Relaxed crystal structures

CuGaSi2As4 (I-4), relaxed in r2SCAN+rVV10:
{"group": "I-4", "cell": {"a": 5.529, "c": 10.901}, "sites": [["Si", "2a", 0, 0, 0], ["Cu", "2b", 0, 0, 0.5], ["Si", "2c", 0, 0.5, 0.25], ["Ga", "2d", 0, 0.5, 0.75], ["As", "8g", 0.2447, 0.2584, 0.1201]]}

CuAlGe2As4 (I-4), relaxed in r2SCAN+rVV10:
{"group": "I-4", "cell": {"a": 5.609, "c": 11.14}, "sites": [["Ge", "2a", 0, 0, 0], ["Cu", "2b", 0, 0, 0.5], ["Ge", "2c", 0, 0.5, 0.25], ["Al", "2d", 0, 0.5, 0.75], ["As", "8g", 0.2557, 0.2583, 0.1202]]}

ZnSiSbAs (I212121), relaxed in r2SCAN+rVV10:
{"group": "I2_12_12_1", "cell": {"a": 5.324, "b": 5.167, "c": 13.953}, "sites": [["Zn", "4c", 0, 0.25, 0.1403], ["Si", "4c", 0, 0.25, 0.6379], ["As", "4a", 0.7361, 0, 0.25], ["Sb", "4b", 0.25, 0.5098, 0]]}

ZnSiSbAs (I212121), relaxed in r2SCAN+rVV10:
{"group": "I2_12_12_1", "cell": {"a": 5.839, "b": 5.784, "c": 11.421}, "sites": [["Zn", "4c", 0, 0.25, 0.1365], ["Si", "4c", 0, 0.25, 0.6335], ["As", "4a", 0.7349, 0, 0.25], ["Sb", "4b", 0.25, 0.9982, 0]]}

SrThAs2 (R-3m), relaxed in r2SCAN:
{"group": "R-3m", "cell": {"a": 4.364, "c": 21.583}, "sites": [["Sr", "3a", 0, 0, 0], ["Th", "3b", 0, 0, 0.5], ["As", "6c", 0, 0, 0.2422]]}

CuAl2Ge2As5 (C2), relaxed in r2SCAN+rVV10:
{"group": "C2", "cell": {"a": 12.588, "b": 5.616, "c": 8.84, "beta": 135.01}, "sites": [["Cu", "2a", 0, 0, 0], ["Ge", "4c", 0.2026, 0.0155, 0.8047], ["Al", "4c", 0.3975, -0.002, 0.5993], ["As", "4c", 0.0976, 0.2482, 0.907], ["As", "4c", 0.8057, 0.7571, 0.7076], ["As", "2b", 0, 0.7588, 0.5]]}

MgCuGe3As5 (P1), relaxed in r2SCAN:
{"group": "P1", "cell": {"a": 7.002, "b": 6.909, "c": 5.719, "alpha": 65.72, "beta": 65.95, "gamma": 81.14}, "sites": [["Cu", "1a", 0, 0, 0], ["Mg", "1a", 0.1958, 0.408, 0.1902], ["Ge", "1a", 0.4042, 0.8148, 0.3929], ["Ge", "1a", 0.6072, 0.2007, 0.6183], ["Ge", "1a", 0.8016, 0.6083, 0.7924], ["As", "1a", 0.2956, 0.0894, 0.0408], ["As", "1a", 0.8995, 0.2959, 0.6769], ["As", "1a", 0.7143, 0.9141, 0.4316], ["As", "1a", 0.5119, 0.5053, 0.2582], ["As", "1a", 0.0956, 0.7275, 0.8252]]}

CuBeGe3As5 (P1), relaxed in r2SCAN:
{"group": "P1", "cell": {"a": 6.756, "b": 6.765, "c": 5.523, "alpha": 65.91, "beta": 65.89, "gamma": 80.34}, "sites": [["Cu", "1a", 0, 0, 0], ["Be", "1a", 0.193, 0.3992, 0.202], ["Ge", "1a", 0.3884, 0.8017, 0.4163], ["Ge", "1a", 0.5925, 0.1996, 0.6277], ["Ge", "1a", 0.8018, 0.5913, 0.8065], ["As", "1a", 0.2762, 0.1115, 0.0733], ["As", "1a", 0.9191, 0.2943, 0.6386], ["As", "1a", 0.7079, 0.9049, 0.4447], ["As", "1a", 0.478, 0.4927, 0.2577], ["As", "1a", 0.0953, 0.6896, 0.8849]]}

CuAl2Ge2As5 (Imm2), relaxed in r2SCAN:
{"group": "Imm2", "cell": {"a": 3.987, "b": 19.849, "c": 5.654}, "sites": [["Cu", "2a", 0, 0, 0], ["Al", "4d", 0, 0.1992, -0.0192], ["Ge", "4d", 0, 0.4047, -0.0131], ["As", "2b", 0, 0.5, 0.7166], ["As", "4d", 0, 0.3021, 0.7358], ["As", "4d", 0, 0.0957, 0.7476]]}
